Relaxed structures: Os(0001) on NbN(110) (rock salt structure)

The metal film is strained to fit the substrate, and the learned potential PET-MAD placed it. DFT then relaxed the substrate's upper half and the film's two nearest planes, with the rest of the film rigid.

The interface (36 N, 36 Nb and 56 Os atoms), relaxed in r2SCAN+rVV10:
128
Lattice="0 4.4031 0 -18.6807 0 0 0 0 27.9475" pbc="T T F"
N -15.568 2.194 5.5
N -12.454 2.194 5.5
N -9.341 2.194 5.5
N -6.227 2.194 5.5
N -3.114 2.194 5.5
N 0 2.194 5.5
Nb -15.568 0.022 5.72
Nb -12.454 0.022 5.72
Nb -9.341 0.022 5.72
Nb -6.227 0.022 5.72
Nb -3.114 0.022 5.72
Nb 0 0.022 5.72
Nb -17.124 1.99 6.86
Nb -14.011 1.99 6.86
Nb -10.897 1.99 6.86
Nb -7.784 1.99 6.86
Nb -4.67 1.99 6.86
Nb -1.557 1.99 6.86
N -17.124 4.137 7.06
N -14.011 4.137 7.06
N -10.897 4.137 7.06
N -7.784 4.137 7.06
N -4.67 4.137 7.06
N -1.557 4.137 7.06
Nb -15.567 0 8.599
Nb -12.454 0 8.599
Nb -9.34 0 8.599
Nb -6.227 0 8.599
Nb -3.113 0 8.599
Nb 0 0 8.599
N -15.567 2.201 8.599
N -12.454 2.201 8.599
N -9.34 2.201 8.599
N -6.227 2.201 8.599
N -3.113 2.201 8.599
N 0 2.201 8.599
N -14.003 0.103 10.047
N -7.783 0.107 10.032
N -4.705 0.15 9.995
N -10.883 0.097 10.052
Nb -1.589 2.085 10.146
Nb -17.073 2.128 10.181
Nb -10.855 2.291 10.236
Nb -7.817 2.298 10.218
Nb -4.697 2.34 10.189
N -1.477 4.3 10.211
Nb -14.034 2.294 10.262
N -17.193 4.342 10.258
Nb -12.433 4.22 11.593
Nb -9.31 4.182 11.607
Nb -6.215 4.227 11.574
Nb -3.268 4.25 11.566
N -9.304 1.975 11.727
N -6.255 2.028 11.703
N -3.175 2.054 11.733
Nb -15.41 4.226 11.663
N -12.385 2.029 11.793
N -0.056 2.144 11.808
N -15.542 2.044 11.91
Nb -0.035 4.353 12.09
N -10.818 4.294 13.079
N -7.754 4.302 13.065
N -4.745 4.317 13.082
N -1.885 4.318 13.09
N -13.864 4.306 13.173
Nb -17.172 2.086 13.308
Nb -13.889 2.114 13.335
Nb -4.744 2.139 13.27
Nb -1.675 2.147 13.315
Nb -10.767 2.152 13.29
Nb -7.767 2.155 13.278
N -16.927 4.279 13.309
Os -18.286 4.283 14.926
Os -13.108 4.306 15.148
Os -10.412 4.313 15.129
Os -7.694 4.317 15.126
Os -4.962 4.314 15.123
Os -2.256 4.315 15.148
Os -15.7 4.314 15.205
Os -6.329 2.115 15.747
Os -11.746 2.109 15.799
Os -9.045 2.115 15.759
Os -3.627 2.116 15.764
Os -0.948 2.107 15.836
Os -17.038 2.104 15.902
Os -14.387 2.107 15.882
Os -9.01 4.296 17.431
Os -6.337 4.296 17.425
Os -3.663 4.295 17.424
Os -17 4.285 17.537
Os -14.338 4.293 17.499
Os -11.678 4.291 17.461
Os -0.984 4.288 17.483
Os -7.674 2.097 18.049
Os -18.348 2.086 18.119
Os -15.683 2.09 18.119
Os -13.013 2.091 18.096
Os -10.351 2.095 18.062
Os -4.997 2.095 18.051
Os -2.323 2.093 18.071
Os -17.015 1.356 20.192
Os -14.347 1.356 20.192
Os -11.678 1.356 20.192
Os -9.009 1.356 20.192
Os -6.341 1.356 20.192
Os -3.672 1.356 20.192
Os -1.003 1.356 20.192
Os -18.35 3.557 20.192
Os -15.681 3.557 20.192
Os -13.012 3.557 20.192
Os -10.344 3.557 20.192
Os -7.675 3.557 20.192
Os -5.006 3.557 20.192
Os -2.338 3.557 20.192
Os -18.35 2.089 22.347
Os -15.681 2.089 22.347
Os -13.012 2.089 22.347
Os -10.344 2.089 22.347
Os -7.675 2.089 22.347
Os -5.006 2.089 22.347
Os -2.338 2.089 22.347
Os -17.015 4.291 22.347
Os -14.347 4.291 22.347
Os -11.678 4.291 22.347
Os -9.009 4.291 22.347
Os -6.341 4.291 22.347
Os -3.672 4.291 22.347
Os -1.003 4.291 22.347

The substrate's slab alone (36 N and 36 Nb atoms), relaxed in r2SCAN+rVV10:
72
Lattice="0 4.4031 0 -18.6807 0 0 0 0 27.9475" pbc="T T F"
N -15.568 2.194 5.5
N -12.454 2.194 5.5
N -9.341 2.194 5.5
N -6.227 2.194 5.5
N -3.114 2.194 5.5
N 0 2.194 5.5
Nb -15.568 0.022 5.72
Nb -12.454 0.022 5.72
Nb -9.341 0.022 5.72
Nb -6.227 0.022 5.72
Nb -3.114 0.022 5.72
Nb 0 0.022 5.72
Nb -17.124 1.99 6.86
Nb -14.011 1.99 6.86
Nb -10.897 1.99 6.86
Nb -7.784 1.99 6.86
Nb -4.67 1.99 6.86
Nb -1.557 1.99 6.86
N -17.124 4.137 7.06
N -14.011 4.137 7.06
N -10.897 4.137 7.06
N -7.784 4.137 7.06
N -4.67 4.137 7.06
N -1.557 4.137 7.06
Nb -15.567 0 8.599
Nb -12.454 0 8.599
Nb -9.34 0 8.599
Nb -6.227 0 8.599
Nb -3.113 0 8.599
Nb 0 0 8.599
N -15.567 2.201 8.599
N -12.454 2.201 8.599
N -9.34 2.201 8.599
N -6.227 2.201 8.599
N -3.113 2.201 8.599
N 0 2.201 8.599
Nb -10.895 1.958 10.05
Nb -7.786 1.962 10.05
Nb -17.117 1.948 10.067
Nb -1.564 1.949 10.066
Nb -14.025 1.956 10.065
Nb -4.655 1.958 10.064
N -17.124 4.151 10.145
N -1.555 4.152 10.145
N -13.988 4.163 10.165
N -10.89 4.168 10.177
N -7.788 4.172 10.175
N -4.693 4.167 10.167
N -15.57 2.213 11.636
N -3.107 2.214 11.638
N 0.001 2.211 11.625
N -9.338 1.872 11.657
N -12.439 1.988 11.652
N -6.244 1.967 11.652
Nb -15.596 4.37 11.848
Nb -3.082 4.374 11.844
Nb -9.337 4.115 11.922
Nb -12.432 4.209 11.902
Nb -6.256 4.193 11.908
Nb 0.002 4.358 11.863
Nb -17.136 1.933 12.999
Nb -1.543 1.943 13.002
Nb -14.022 2.019 12.993
Nb -4.663 2.026 12.992
Nb -10.883 2.124 13.039
Nb -7.799 2.135 13.042
N -17.124 4.157 13.236
N -14.029 4.221 13.228
N -4.652 4.231 13.224
N -1.557 4.159 13.236
N -10.899 4.316 13.293
N -7.783 4.325 13.299

The strained film alone (56 Os atoms), relaxed in r2SCAN+rVV10:
56
Lattice="0 4.4031 0 -18.6807 0 0 0 0 27.9475" pbc="T T F"
Os -18.351 4.3 15.281
Os -15.681 4.298 15.279
Os -13.011 4.298 15.28
Os -10.342 4.298 15.281
Os -7.674 4.298 15.281
Os -5.007 4.298 15.28
Os -2.338 4.298 15.28
Os -17.015 2.098 15.79
Os -14.346 2.098 15.79
Os -11.677 2.098 15.791
Os -9.009 2.098 15.791
Os -6.341 2.098 15.791
Os -3.672 2.097 15.791
Os -1.004 2.098 15.79
Os -17.015 4.299 17.516
Os -14.347 4.298 17.514
Os -11.678 4.298 17.515
Os -9.009 4.298 17.516
Os -6.34 4.298 17.515
Os -3.672 4.298 17.516
Os -1.003 4.299 17.515
Os -18.35 2.091 18.071
Os -15.681 2.091 18.071
Os -13.012 2.091 18.071
Os -10.344 2.091 18.072
Os -7.675 2.091 18.072
Os -5.006 2.091 18.072
Os -2.338 2.091 18.072
Os -17.015 1.356 20.192
Os -14.347 1.356 20.192
Os -11.678 1.356 20.192
Os -9.009 1.356 20.192
Os -6.341 1.356 20.192
Os -3.672 1.356 20.192
Os -1.003 1.356 20.192
Os -18.35 3.557 20.192
Os -15.681 3.557 20.192
Os -13.012 3.557 20.192
Os -10.344 3.557 20.192
Os -7.675 3.557 20.192
Os -5.006 3.557 20.192
Os -2.338 3.557 20.192
Os -18.35 2.089 22.347
Os -15.681 2.089 22.347
Os -13.012 2.089 22.347
Os -10.344 2.089 22.347
Os -7.675 2.089 22.347
Os -5.006 2.089 22.347
Os -2.338 2.089 22.347
Os -17.015 4.291 22.347
Os -14.347 4.291 22.347
Os -11.678 4.291 22.347
Os -9.009 4.291 22.347
Os -6.341 4.291 22.347
Os -3.672 4.291 22.347
Os -1.003 4.291 22.347

The substrate's slab alone (36 N and 36 Nb atoms), relaxed in r2SCAN+rVV10:
72
Lattice="0 4.4031 0 -18.6807 0 0 0 0 27.9475" pbc="T T F"
N -15.568 2.194 5.5
N -12.454 2.194 5.5
N -9.341 2.194 5.5
N -6.227 2.194 5.5
N -3.114 2.194 5.5
N 0 2.194 5.5
Nb -15.568 0.022 5.72
Nb -12.454 0.022 5.72
Nb -9.341 0.022 5.72
Nb -6.227 0.022 5.72
Nb -3.114 0.022 5.72
Nb 0 0.022 5.72
Nb -17.124 1.99 6.86
Nb -14.011 1.99 6.86
Nb -10.897 1.99 6.86
Nb -7.784 1.99 6.86
Nb -4.67 1.99 6.86
Nb -1.557 1.99 6.86
N -17.124 4.137 7.06
N -14.011 4.137 7.06
N -10.897 4.137 7.06
N -7.784 4.137 7.06
N -4.67 4.137 7.06
N -1.557 4.137 7.06
Nb -15.567 0 8.599
Nb -12.454 0 8.599
Nb -9.34 0 8.599
Nb -6.227 0 8.599
Nb -3.113 0 8.599
Nb 0 0 8.599
N -15.567 2.201 8.599
N -12.454 2.201 8.599
N -9.34 2.201 8.599
N -6.227 2.201 8.599
N -3.113 2.201 8.599
N 0 2.201 8.599
Nb -17.127 2.019 10.076
Nb -14.008 2.019 10.076
Nb -10.9 2.019 10.076
Nb -7.781 2.019 10.076
Nb -4.673 2.019 10.076
Nb -1.554 2.019 10.076
N -17.123 4.224 10.176
N -14.011 4.223 10.176
N -10.897 4.224 10.176
N -7.784 4.223 10.176
N -4.67 4.223 10.176
N -1.557 4.223 10.176
N -15.567 1.883 11.66
N -12.454 1.881 11.664
N -9.34 1.883 11.66
N -6.227 1.88 11.664
N -3.113 1.883 11.66
N 0 1.881 11.664
Nb -15.567 4.125 11.93
Nb -12.453 4.122 11.928
Nb -9.34 4.124 11.93
Nb -6.226 4.122 11.928
Nb -3.113 4.125 11.93
Nb 0.001 4.122 11.928
Nb -17.123 2.133 13.026
Nb -14.011 2.134 13.026
Nb -10.896 2.133 13.026
Nb -7.784 2.133 13.026
Nb -4.669 2.133 13.026
Nb -1.557 2.134 13.026
N -17.124 4.33 13.277
N -14.01 4.33 13.277
N -10.897 4.33 13.277
N -7.784 4.33 13.277
N -4.67 4.33 13.277
N -1.556 4.33 13.277

The strained film alone (56 Os atoms), relaxed in r2SCAN+rVV10:
56
Lattice="0 4.4031 0 -18.6807 0 0 0 0 27.9475" pbc="T T F"
Os -16.625 1.744 15.451
Os -13.956 1.744 15.451
Os -11.287 1.744 15.451
Os -8.619 1.744 15.451
Os -5.95 1.744 15.451
Os -3.281 1.744 15.451
Os -0.613 1.744 15.451
Os -17.959 3.945 15.451
Os -15.29 3.945 15.451
Os -12.622 3.945 15.451
Os -9.953 3.945 15.451
Os -7.284 3.945 15.451
Os -4.616 3.945 15.451
Os -1.947 3.945 15.451
Os -16.625 0.261 17.607
Os -13.956 0.261 17.607
Os -11.287 0.261 17.607
Os -8.619 0.261 17.607
Os -5.95 0.261 17.607
Os -3.281 0.261 17.607
Os -0.613 0.261 17.607
Os -17.959 2.462 17.607
Os -15.29 2.462 17.607
Os -12.622 2.462 17.607
Os -9.953 2.462 17.607
Os -7.284 2.462 17.607
Os -4.616 2.462 17.607
Os -1.947 2.462 17.607
Os -16.625 1.745 19.82
Os -13.956 1.745 19.82
Os -11.287 1.745 19.82
Os -8.619 1.745 19.82
Os -5.95 1.745 19.82
Os -3.281 1.745 19.82
Os -0.613 1.745 19.82
Os -17.959 3.946 19.82
Os -15.29 3.946 19.82
Os -12.622 3.946 19.82
Os -9.953 3.946 19.82
Os -7.284 3.946 19.82
Os -4.616 3.946 19.82
Os -1.947 3.946 19.82
Os -16.625 0.277 21.975
Os -13.956 0.277 21.975
Os -11.287 0.277 21.975
Os -8.619 0.277 21.975
Os -5.95 0.277 21.975
Os -3.281 0.277 21.975
Os -0.613 0.277 21.975
Os -17.959 2.479 21.975
Os -15.29 2.479 21.975
Os -12.622 2.479 21.975
Os -9.953 2.479 21.975
Os -7.284 2.479 21.975
Os -4.616 2.479 21.975
Os -1.947 2.479 21.975
